Relaxed point defects in RbBa3Zr4O12 (Im-3m)

Each is one defect in a periodic cell, named by the atoms that it adds and removes. Nearby atoms may have rearranged, and its site needn't be the most stable one. Unless it was free, the lattice is the bulk crystal's, which may come from another functional.

One O vacancy (Ba12O47Rb4Zr16), relaxed in r2SCAN:
79
Lattice="-8.4196 -8.4196 0 -8.4196 0 8.4196 16.8392 16.8392 -16.8392" pbc="T T T"
O 6.383 8.472 -14.694
O 6.552 10.509 -12.684
O 10.288 10.509 -12.684
Rb 4.229 4.229 -12.611
O 6.328 6.355 -12.629
Ba 12.584 16.788 -12.6
O 2.143 8.423 -10.554
O 6.278 8.423 -10.573
O 2.095 4.212 -10.485
Zr 2.101 6.321 -10.518
Zr 6.307 6.31 -10.529
O 4.209 6.363 -10.476
O 4.212 10.483 -10.502
Zr 6.332 10.525 -10.526
Zr 10.508 10.525 -10.526
O 8.42 10.584 -10.47
O 6.325 12.632 -10.485
Ba 4.164 4.239 -8.471
O 2.143 6.285 -8.417
Ba 4.252 8.391 -8.448
O 6.252 10.555 -8.42
Ba 8.42 12.636 -8.42
O -2.055 4.21 -6.355
O 2.055 4.21 -6.355
O 4.212 6.337 -6.356
Zr -2.05 2.102 -6.317
O 0 2.126 -6.293
Zr 2.05 2.102 -6.317
Zr -2.097 6.316 -6.314
O 0 6.268 -6.261
Zr 2.097 6.316 -6.314
O 6.252 8.419 -6.284
O 2.036 8.472 -6.274
Zr 2.31 10.535 -6.305
O 4.234 10.524 -6.315
O -2.095 -2.065 -4.207
Ba -4.164 -0.051 -4.18
Ba 0 0 -4.203
O -2.055 2.064 -4.209
O 2.055 2.064 -4.209
Ba 0 4.208 -4.212
Rb 4.19 4.229 -4.191
O 2.091 6.355 -4.209
Ba 0 8.349 -4.143
O 0 2.159 -2.152
O 2.141 8.423 -2.154
O -6.328 -4.209 -2.065
Zr -6.307 -2.11 -2.11
O -4.209 -2.056 -2.056
Zr -2.101 -2.099 -2.099
O -2.143 0.003 -2.134
O -4.212 2.063 -2.083
Zr -2.097 2.106 -2.104
Zr 2.097 2.106 -2.104
O -2.091 4.21 -2.065
O 0 6.271 -2.149
Ba 0 4.276 -0.071
O -6.278 -2.154 0.003
O -2.143 -2.134 0.003
Ba -4.252 -0.029 -0.029
O -6.252 2.136 -0.001
O -2.141 6.266 0.003
Rb 0 8.415 -0.004
O -6.383 -6.274 0.052
O -2.036 2.145 0.052
O -10.288 -4.264 2.09
O -6.552 -4.264 2.09
Zr -10.508 -2.106 2.105
Zr -6.332 -2.106 2.105
O -4.212 -2.083 2.063
O -6.252 -0.001 2.136
O -4.234 2.105 2.105
Zr -2.31 2.115 2.115
O -8.42 -2.051 2.165
O -6.325 -2.065 4.212
Ba -8.42 -4.15 4.27
O -8.42 -2.149 6.27
Ba -12.584 -4.18 8.368
Rb -8.42 -0.029 8.391
